Relaxed structures from a DFT study of Ru on Al's site at the coherent twin boundary on (111) in Al3Sc (Pm-3m); a mirror twin

They can include metastable forms, forms that only their symmetry keeps from distorting, and reference structures, such as a clean host or a free molecule. Many lattices were held, and may come from another functional. Learned potentials proposed many of the starting structures, and made any amorphous part.

A periodic cell with the fault and a point defect at one site (125 Al, 1 Ru and 42 Sc atoms), relaxed in r2SCAN:
168
Lattice="8.668 -5.0045 0 0 10.0089 0 0 0 32.944" pbc="T T T"
Sc 5.775 -3.335 1.237
Al 8.667 -3.332 1.241
Al 1.442 -0.833 1.238
Al 4.33 -0.835 1.241
Al 7.221 -0.833 1.238
Sc 2.886 1.671 1.237
Al 5.776 1.666 1.235
Al 1.443 4.172 1.24
Al 4.331 4.172 1.236
Al 7.224 4.174 1.235
Sc 0 6.673 1.232
Al 2.887 6.673 1.24
Al 7.231 -2.495 3.597
Sc -0.001 0.003 3.604
Al 2.887 -0.01 3.597
Sc 5.776 -0.001 3.604
Al 1.451 2.509 3.611
Al 4.319 2.497 3.603
Al 7.231 2.498 3.586
Al 0.004 5.003 3.601
Sc 2.892 5.003 3.604
Al 5.776 5.02 3.603
Al 1.448 7.504 3.601
Al 4.331 7.498 3.611
Al 7.229 -4.158 5.944
Al 5.774 -1.678 5.941
Al 1.451 0.843 5.941
Al 4.326 0.823 5.944
Sc 5.796 3.326 5.907
Al 7.224 0.84 5.957
Al 8.663 3.333 5.957
Sc 0.01 3.351 5.993
Al 2.953 3.371 6.046
Al 1.454 5.833 5.951
Al 4.336 5.766 6.046
Sc 2.881 8.325 5.993
Al 8.652 -3.435 8.291
Sc 5.804 -3.282 8.291
Al 4.412 -0.771 8.291
Al 7.141 -0.75 8.291
Sc 2.855 1.619 8.291
Al 5.711 1.709 8.291
Al 1.669 4.21 8.291
Ru 4.365 4.152 8.291
Al 7.154 4.209 8.291
Al 2.967 6.458 8.291
Sc 0.03 6.656 8.291
Al 1.331 9.205 8.291
Al 2.953 3.371 10.536
Al 4.336 5.766 10.536
Al 7.229 -4.158 10.638
Al 5.774 -1.678 10.641
Al 1.451 0.843 10.641
Al 4.326 0.823 10.638
Al 7.224 0.84 10.625
Al 8.663 3.333 10.625
Sc 0.01 3.351 10.589
Al 1.454 5.833 10.631
Sc 2.881 8.325 10.589
Sc 5.796 3.326 10.674
Al 7.231 -2.495 12.985
Sc -0.001 0.003 12.978
Al 2.887 -0.01 12.985
Sc 5.776 -0.001 12.978
Al 1.451 2.509 12.971
Al 4.319 2.497 12.979
Al 7.231 2.498 12.996
Al 0.004 5.003 12.98
Sc 2.892 5.003 12.977
Al 5.776 5.02 12.979
Al 1.448 7.504 12.98
Al 4.331 7.498 12.971
Sc 5.775 -3.335 15.344
Al 8.667 -3.332 15.34
Al 1.442 -0.833 15.344
Al 4.33 -0.835 15.34
Al 7.221 -0.833 15.344
Sc 2.886 1.671 15.344
Al 5.776 1.666 15.346
Al 1.443 4.172 15.342
Al 4.331 4.172 15.346
Al 7.224 4.174 15.346
Al 2.887 6.673 15.342
Sc 0 6.673 15.35
Al 7.221 -4.169 17.704
Sc 2.886 -1.666 17.704
Al 5.776 -1.666 17.704
Sc 8.664 -1.666 17.704
Al 1.442 0.836 17.704
Al 4.332 0.835 17.704
Al 7.22 0.836 17.707
Al 2.887 3.34 17.702
Sc 5.777 3.338 17.707
Al 8.665 3.338 17.707
Al 1.443 5.839 17.704
Al 4.33 5.839 17.702
Sc 8.665 -5.002 20.074
Al 4.33 -2.5 20.066
Al 7.222 -2.5 20.066
Al 2.887 0 20.066
Sc 5.776 0.001 20.074
Al 8.665 0.001 20.065
Al 1.44 2.504 20.066
Al 4.332 2.504 20.066
Al 7.219 2.505 20.067
Sc 2.887 5.006 20.072
Al 5.776 5.005 20.066
Al 1.442 7.509 20.065
Sc 5.776 -3.335 22.435
Al 8.665 -3.333 22.418
Al 1.443 -0.834 22.418
Al 4.33 -0.833 22.418
Al 7.222 -0.833 22.418
Sc 2.887 1.67 22.435
Al 5.777 1.671 22.418
Sc 8.666 1.669 22.435
Al 1.441 4.171 22.418
Al 4.333 4.171 22.418
Al 7.22 4.171 22.418
Al 2.887 6.676 22.418
Al 7.295 -4.212 24.763
Sc 2.887 -1.667 24.763
Sc 8.666 -1.667 24.763
Al 5.776 -1.582 24.763
Al 1.369 0.793 24.763
Al 4.406 0.793 24.763
Al 7.147 0.793 24.763
Sc 5.777 3.337 24.763
Al 2.887 3.423 24.763
Al 8.666 3.423 24.763
Al 1.517 5.797 24.763
Al 4.258 5.797 24.763
Sc 5.776 -3.335 27.091
Al 8.665 -3.333 27.108
Al 1.443 -0.834 27.108
Al 4.33 -0.833 27.108
Al 7.222 -0.833 27.108
Sc 2.887 1.67 27.091
Al 5.777 1.671 27.108
Sc 8.666 1.669 27.091
Al 1.441 4.171 27.108
Al 4.333 4.171 27.108
Al 7.22 4.171 27.108
Al 2.887 6.676 27.108
Sc 8.665 -5.002 29.452
Al 4.33 -2.5 29.46
Al 7.222 -2.5 29.46
Al 2.887 0 29.46
Sc 5.776 0.001 29.452
Al 8.665 0.001 29.46
Al 1.44 2.504 29.46
Al 4.332 2.504 29.459
Al 7.219 2.505 29.459
Sc 2.887 5.006 29.454
Al 5.776 5.005 29.459
Al 1.442 7.509 29.46
Al 7.221 -4.169 31.822
Sc 2.886 -1.666 31.822
Al 5.776 -1.666 31.821
Sc 8.664 -1.666 31.822
Al 1.442 0.836 31.821
Al 4.332 0.835 31.822
Al 7.22 0.836 31.819
Al 2.887 3.34 31.823
Sc 5.777 3.338 31.819
Al 8.665 3.338 31.819
Al 1.443 5.839 31.821
Al 4.33 5.839 31.823

A periodic cell with the fault and a point defect at one site (125 Al, 1 Ru and 42 Sc atoms), relaxed in r2SCAN:
168
Lattice="8.668 -5.0045 0 0 10.0089 0 0 0 32.944" pbc="T T T"
Al 8.664 -3.332 1.248
Al 4.321 -0.828 1.245
Al 7.21 -0.832 1.235
Al 5.771 1.664 1.238
Sc 8.667 1.659 1.23
Al 1.443 4.157 1.245
Al 4.327 4.166 1.238
Al 7.218 4.167 1.234
Al 2.884 6.66 1.235
Sc 5.77 6.676 1.23
Al 1.446 9.17 1.248
Sc 2.881 1.663 1.25
Al 4.322 -2.494 3.587
Al 7.211 -2.498 3.593
Sc 5.766 0.011 3.607
Al 4.336 2.504 3.595
Al 7.227 2.506 3.6
Al 0.001 4.99 3.587
Sc 2.892 4.988 3.607
Al 5.784 5.006 3.6
Sc 8.648 4.993 3.561
Al 1.442 7.494 3.593
Al 2.822 0.041 3.712
Al 1.447 2.424 3.712
Al 7.354 -4.173 5.946
Al 5.776 -1.67 5.942
Al 4.205 0.836 5.946
Al 7.213 0.852 5.943
Al 2.826 3.224 5.946
Al 1.442 5.837 5.942
Al 4.344 5.82 5.943
Al 0.063 8.455 5.946
Sc 8.638 -1.62 5.962
Ru 1.447 0.835 5.973
Sc 5.779 3.337 5.962
Sc 2.915 8.291 5.962
Al 1.4 -0.742 8.199
Al 0.057 1.584 8.199
Al 4.416 -0.798 8.292
Al 7.152 -0.794 8.292
Al 5.773 1.585 8.277
Sc 2.905 1.677 8.328
Sc 8.661 1.68 8.278
Al 1.517 4.223 8.292
Al 4.259 4.207 8.277
Al 7.291 4.209 8.293
Al 2.888 6.591 8.292
Sc 5.785 6.66 8.278
Al 7.235 -4.173 10.612
Sc 2.89 -1.658 10.606
Al 5.787 -1.673 10.625
Al 1.438 0.83 10.616
Al 4.344 0.836 10.645
Al 7.228 0.833 10.63
Sc 0.009 3.332 10.606
Al 2.896 3.344 10.645
Sc 5.778 3.336 10.618
Al 1.445 5.849 10.625
Al 4.336 5.843 10.63
Al 0.004 8.353 10.612
Al 4.34 -2.5 12.983
Al 7.23 -2.502 12.983
Sc 0.005 0.003 12.969
Al 2.896 0.002 12.982
Sc 5.788 0 12.981
Al 1.449 2.507 12.982
Al 4.343 2.508 12.989
Al 7.233 2.504 12.982
Al 0.006 5.009 12.983
Sc 2.894 5.012 12.981
Al 5.785 5.012 12.982
Al 1.448 7.512 12.983
Sc 5.784 -3.332 15.35
Al 1.449 -0.83 15.343
Al 4.338 -0.831 15.345
Al 7.228 -0.832 15.345
Al 0.006 1.67 15.343
Sc 2.895 1.672 15.347
Al 5.784 1.671 15.346
Al 1.449 4.173 15.345
Al 4.339 4.174 15.346
Al 7.23 4.174 15.344
Sc 0.006 6.675 15.35
Al 2.894 6.675 15.345
Al 7.229 -4.169 17.706
Sc 2.893 -1.666 17.704
Al 5.782 -1.665 17.706
Al 1.447 0.836 17.705
Al 4.337 0.836 17.706
Al 7.226 0.835 17.707
Sc 0.004 3.338 17.704
Al 2.892 3.339 17.706
Sc 5.783 3.339 17.704
Al 1.449 5.84 17.706
Al 4.336 5.84 17.707
Al 0.004 8.345 17.706
Al 4.334 -2.499 20.068
Al 7.226 -2.5 20.067
Sc 0.002 0.001 20.074
Al 2.891 0 20.067
Sc 5.78 0.001 20.075
Al 1.445 2.504 20.067
Al 4.336 2.503 20.067
Al 7.224 2.504 20.067
Al 0.002 5.003 20.068
Sc 2.891 5.005 20.075
Al 5.781 5.004 20.067
Al 1.448 7.508 20.067
Sc 5.778 -3.337 22.437
Al 1.446 -0.835 22.419
Al 4.332 -0.835 22.419
Al 7.225 -0.835 22.419
Al 0 1.669 22.419
Sc 2.889 1.668 22.435
Al 5.779 1.669 22.419
Al 1.443 4.169 22.419
Al 4.335 4.17 22.419
Al 7.223 4.17 22.419
Sc -0.001 6.673 22.437
Al 2.889 6.675 22.419
Sc 8.666 -1.669 24.764
Al 5.777 -1.584 24.764
Al 1.369 0.79 24.764
Al 4.405 0.791 24.764
Al 7.148 0.791 24.764
Sc 5.776 3.335 24.763
Al 2.887 3.419 24.764
Al 8.666 3.422 24.765
Al 1.517 5.795 24.764
Al 4.258 5.795 24.764
Al 7.297 5.794 24.765
Sc 2.888 8.339 24.764
Al 8.665 -3.337 27.108
Al 4.33 -0.837 27.109
Al 7.222 -0.837 27.109
Sc 2.886 1.666 27.094
Al 5.776 1.669 27.109
Sc 8.665 1.667 27.09
Al 1.44 4.168 27.109
Al 4.333 4.167 27.109
Al 7.22 4.169 27.107
Al 2.886 6.673 27.109
Sc 5.776 6.671 27.09
Al 1.442 9.173 27.108
Sc 8.664 5.002 29.45
Al 7.22 -2.504 29.462
Al 2.885 -0.003 29.464
Sc 5.774 -0.001 29.452
Al 8.664 -0.005 29.461
Al 1.439 2.5 29.464
Al 4.33 2.5 29.463
Al 7.219 2.501 29.459
Sc 2.886 5.001 29.452
Al 5.776 5.001 29.459
Al 1.441 7.505 29.462
Al 4.328 7.506 29.461
Al 5.772 -1.665 31.823
Sc 8.663 -1.671 31.827
Al 1.44 0.831 31.825
Al 4.329 0.831 31.825
Al 7.219 0.831 31.819
Al 2.884 3.334 31.825
Sc 5.774 3.334 31.822
Al 8.665 3.333 31.82
Al 1.444 5.831 31.823
Al 4.33 5.836 31.819
Al 7.219 5.837 31.82
Sc 2.885 8.338 31.827

A periodic cell with the fault and a point defect at one site (125 Al, 1 Ru and 42 Sc atoms), relaxed in r2SCAN:
168
Lattice="8.668 -5.0045 0 0 10.0089 0 0 0 32.944" pbc="T T T"
Al 1.444 -0.833 1.244
Al 4.332 -0.845 1.236
Al 7.206 -0.821 1.229
Al 0.001 1.667 1.244
Sc 2.864 1.654 1.196
Sc 8.658 1.677 1.239
Al 1.434 4.174 1.236
Al 7.221 4.169 1.241
Al 2.892 6.651 1.229
Sc 5.781 6.659 1.239
Al 5.713 1.709 1.349
Al 4.337 4.094 1.349
Al 7.229 -2.523 3.595
Sc -0.001 0 3.603
Sc 5.803 -0.048 3.603
Al 8.665 0.003 3.597
Al 2.951 0.117 3.595
Al 1.577 2.497 3.595
Ru 4.335 2.503 3.591
Al 7.083 2.505 3.599
Al 5.711 4.881 3.599
Sc 2.86 5.049 3.603
Al 1.43 7.522 3.595
Al 4.335 7.502 3.597
Al 4.331 0.912 5.835
Al 2.955 3.295 5.835
Al 1.439 0.831 5.945
Al 7.229 0.826 5.949
Al 8.662 3.331 5.937
Al 4.33 5.847 5.949
Al 7.215 5.836 5.937
Sc 2.885 -1.654 5.957
Al 5.774 -1.652 5.957
Sc 0.01 3.325 5.957
Sc 5.797 3.347 6.013
Al 1.457 5.827 5.957
Sc 5.779 -3.332 8.292
Al 1.382 -0.789 8.286
Al 4.407 -0.784 8.278
Al 7.158 -0.796 8.294
Al 0.008 1.591 8.286
Al 5.779 1.569 8.273
Sc 2.899 1.673 8.273
Al 1.525 4.209 8.278
Al 4.248 4.221 8.273
Al 7.311 4.221 8.287
Al 2.89 6.597 8.294
Sc 0.004 6.67 8.292
Al 7.23 -4.167 10.629
Sc 2.896 -1.666 10.621
Al 5.783 -1.665 10.63
Al 1.454 0.839 10.624
Al 4.341 0.837 10.624
Al 7.229 0.839 10.632
Sc 0.006 3.341 10.621
Al 2.895 3.341 10.624
Sc 5.785 3.34 10.599
Al 1.449 5.841 10.63
Al 4.341 5.841 10.632
Al 0.006 8.344 10.629
Al 4.343 -2.501 12.983
Al 7.226 -2.501 12.984
Sc 0.007 0.004 12.975
Al 2.896 0.006 12.983
Sc 5.784 0.003 12.977
Al 1.453 2.505 12.983
Al 4.339 2.505 12.98
Al 7.228 2.507 12.982
Al 0.005 5.012 12.983
Sc 2.895 5.007 12.977
Al 5.785 5.006 12.982
Al 1.448 7.509 12.984
Sc 5.784 -3.334 15.347
Al 1.448 -0.83 15.346
Al 4.339 -0.831 15.346
Al 7.226 -0.83 15.346
Al 0.005 1.669 15.346
Sc 2.894 1.671 15.347
Al 5.783 1.671 15.343
Al 1.45 4.173 15.346
Al 4.339 4.173 15.343
Al 7.228 4.173 15.344
Sc 0.005 6.676 15.347
Al 2.894 6.673 15.346
Al 7.227 -4.17 17.706
Sc 2.892 -1.666 17.706
Al 5.782 -1.665 17.706
Al 1.446 0.835 17.706
Al 4.338 0.835 17.706
Al 7.225 0.836 17.706
Sc 0.003 3.338 17.706
Al 2.892 3.339 17.706
Sc 5.781 3.338 17.702
Al 1.449 5.84 17.706
Al 4.336 5.84 17.706
Al 0.002 8.344 17.706
Al 4.334 -2.501 20.068
Al 7.226 -2.502 20.068
Sc 0.001 0.001 20.075
Al 2.891 -0.001 20.068
Sc 5.78 0 20.074
Al 1.445 2.504 20.068
Al 4.336 2.504 20.067
Al 7.223 2.503 20.067
Al 0.001 5.004 20.068
Sc 2.89 5.006 20.074
Al 5.779 5.003 20.067
Al 1.447 7.509 20.068
Al 8.667 -3.336 22.42
Al 4.332 -0.835 22.42
Al 7.224 -0.835 22.419
Sc 2.888 1.667 22.438
Al 5.778 1.67 22.42
Sc 8.667 1.668 22.437
Al 1.443 4.169 22.42
Al 4.335 4.169 22.42
Al 7.221 4.169 22.42
Al 2.889 6.674 22.419
Sc 5.778 6.672 22.437
Al 1.445 9.174 22.42
Sc 8.665 -1.67 24.763
Al 5.776 -1.584 24.765
Al 1.368 0.79 24.764
Al 4.406 0.79 24.765
Al 7.147 0.79 24.765
Sc 5.776 3.335 24.765
Al 2.887 3.421 24.765
Al 8.665 3.421 24.765
Al 1.516 5.794 24.765
Al 4.257 5.794 24.765
Al 7.295 5.794 24.765
Sc 2.887 8.339 24.763
Al 8.665 -3.336 27.108
Al 4.329 -0.837 27.11
Al 7.22 -0.836 27.11
Sc 2.885 1.666 27.091
Al 5.774 1.669 27.112
Sc 8.665 1.666 27.09
Al 1.439 4.167 27.11
Al 4.332 4.167 27.112
Al 7.218 4.167 27.11
Al 2.886 6.671 27.11
Sc 5.775 6.671 27.09
Al 1.443 9.172 27.108
Al 7.219 -2.503 29.46
Al 2.885 -0.006 29.461
Sc 5.774 -0.001 29.457
Al 8.661 0 29.463
Al 1.437 2.501 29.461
Al 4.332 2.501 29.464
Al 7.217 2.501 29.464
Sc 2.886 5.001 29.457
Al 5.774 5 29.464
Sc 8.664 5.002 29.453
Al 1.442 7.504 29.46
Al 4.331 7.501 29.463
Al 5.772 -1.678 31.818
Sc 8.658 -1.666 31.823
Al 1.435 0.829 31.818
Al 4.339 0.828 31.834
Al 7.21 0.839 31.832
Al 2.886 3.344 31.834
Sc 5.771 3.332 31.833
Al 8.66 3.333 31.824
Al 1.433 5.838 31.818
Al 4.332 5.824 31.832
Al 7.217 5.833 31.824
Sc 2.886 8.331 31.823

A periodic cell with the fault and a point defect at one site (125 Al, 1 Ru and 42 Sc atoms), relaxed in r2SCAN:
168
Lattice="8.668 -5.0045 0 0 10.0089 0 0 0 32.944" pbc="T T T"
Al 8.601 -3.459 1.232
Sc 5.75 -3.291 1.233
Al 4.324 -0.815 1.234
Al 7.221 -0.835 1.234
Sc 2.888 1.667 1.232
Al 5.839 1.783 1.235
Al 1.457 4.152 1.234
Al 4.464 4.165 1.235
Ru 7.22 4.168 1.225
Sc 0.025 6.625 1.233
Al 2.887 6.671 1.234
Al 1.305 9.178 1.232
Al 7.218 2.579 3.48
Al 5.843 4.961 3.48
Al 7.221 -2.494 3.594
Sc 0.022 0.013 3.636
Al 2.883 -0.002 3.585
Sc 5.771 0.011 3.596
Al 8.661 0.017 3.6
Al 1.44 2.498 3.585
Al 4.327 2.498 3.591
Sc 2.895 4.992 3.596
Al 1.451 7.501 3.594
Al 4.346 7.492 3.6
Al 5.781 -1.661 5.946
Al 1.447 0.835 5.947
Al 4.334 0.838 5.941
Al 7.221 0.847 5.934
Al 2.892 3.334 5.941
Sc 5.781 3.338 5.946
Al 8.666 3.33 5.931
Al 1.452 5.837 5.946
Al 4.344 5.83 5.934
Al 7.217 5.84 5.931
Sc 8.667 -1.661 5.963
Sc 2.894 8.336 5.963
Sc 5.78 -3.338 8.285
Al 1.371 -0.792 8.288
Al 4.408 -0.792 8.289
Al 7.151 -0.788 8.286
Al 0 1.583 8.288
Al 5.778 1.59 8.283
Sc 2.888 1.668 8.29
Al 1.518 4.213 8.289
Al 4.266 4.209 8.283
Al 7.295 4.212 8.284
Al 2.893 6.587 8.286
Sc -0.001 6.675 8.285
Al 7.225 -4.17 10.631
Sc 2.891 -1.668 10.617
Al 5.78 -1.668 10.631
Al 1.446 0.835 10.633
Al 4.335 0.836 10.631
Al 7.225 0.835 10.631
Sc 0.001 3.337 10.617
Al 2.891 3.336 10.631
Sc 5.78 3.337 10.618
Al 1.445 5.84 10.631
Al 4.335 5.839 10.631
Al 0.001 8.341 10.631
Al 4.338 -2.503 12.984
Al 7.224 -2.502 12.986
Sc 0.001 0.001 12.978
Al 2.891 0.002 12.986
Sc 5.78 0 12.977
Al 1.447 2.502 12.986
Al 4.334 2.502 12.985
Al 7.225 2.502 12.986
Al 0.001 5.008 12.984
Sc 2.891 5.006 12.977
Al 5.78 5.006 12.986
Al 1.445 7.507 12.986
Sc 5.78 -3.335 15.349
Al 1.445 -0.833 15.346
Al 4.337 -0.832 15.346
Al 7.224 -0.833 15.346
Al 0.001 1.668 15.346
Sc 2.89 1.669 15.35
Al 5.78 1.668 15.346
Al 1.448 4.172 15.346
Al 4.334 4.172 15.346
Al 7.225 4.171 15.347
Sc 0.002 6.674 15.349
Al 2.891 6.672 15.346
Al 7.225 -4.17 17.708
Sc 2.891 -1.667 17.705
Al 5.78 -1.666 17.707
Al 1.445 0.834 17.708
Al 4.336 0.834 17.707
Al 7.223 0.834 17.708
Sc 0.001 3.337 17.705
Al 2.89 3.338 17.707
Sc 5.78 3.337 17.706
Al 1.447 5.838 17.707
Al 4.334 5.839 17.708
Al 0.001 8.343 17.708
Al 4.333 -2.502 20.07
Al 7.225 -2.501 20.069
Sc 0.001 0 20.076
Al 2.89 -0.001 20.069
Sc 5.779 0 20.076
Al 1.444 2.503 20.069
Al 4.335 2.503 20.07
Al 7.223 2.503 20.07
Al 0 5.004 20.07
Sc 2.89 5.005 20.076
Al 5.779 5.003 20.07
Al 1.446 7.508 20.069
Sc 5.778 -3.336 22.439
Al 1.445 -0.835 22.421
Al 4.333 -0.835 22.419
Al 7.224 -0.834 22.42
Al 0 1.669 22.421
Sc 2.888 1.667 22.439
Al 5.778 1.67 22.421
Al 1.443 4.17 22.419
Al 4.335 4.169 22.421
Al 7.221 4.169 22.422
Sc 0 6.672 22.439
Al 2.889 6.673 22.42
Al 7.296 -4.213 24.769
Sc 2.889 -1.668 24.763
Al 5.779 -1.585 24.767
Al 1.37 0.791 24.767
Al 4.408 0.792 24.766
Al 7.15 0.791 24.768
Sc 0.001 3.336 24.763
Sc 5.778 3.336 24.764
Al 2.89 3.422 24.766
Al 1.517 5.797 24.767
Al 4.26 5.796 24.768
Al 0 8.425 24.769
Sc 5.78 -3.338 27.099
Al 1.446 -0.836 27.113
Al 4.334 -0.836 27.108
Al 7.227 -0.84 27.112
Al -0.001 1.67 27.113
Sc 2.889 1.668 27.092
Al 5.778 1.667 27.109
Al 1.443 4.171 27.108
Al 4.333 4.17 27.109
Al 7.222 4.169 27.113
Sc 0 6.674 27.099
Al 2.886 6.678 27.112
Al 7.226 -2.513 29.472
Al 2.885 -0.003 29.463
Sc 5.78 -0.008 29.452
Al 8.666 -0.011 29.459
Al 1.44 2.5 29.463
Al 4.331 2.5 29.46
Al 7.229 2.499 29.476
Sc 2.883 5.01 29.452
Al 5.779 5.011 29.476
Sc 8.664 5.002 29.464
Al 1.437 7.515 29.472
Al 4.323 7.511 29.459
Sc 2.881 -1.657 31.827
Al 5.784 -1.683 31.813
Al 1.446 0.835 31.821
Al 4.338 0.836 31.829
Al 7.222 0.821 31.82
Sc 0.005 3.323 31.827
Al 2.893 3.339 31.829
Sc 5.757 3.324 31.787
Al 4.323 5.844 31.82
Al 1.434 5.851 31.813
Al 8.606 3.377 31.93
Al 7.227 5.765 31.93
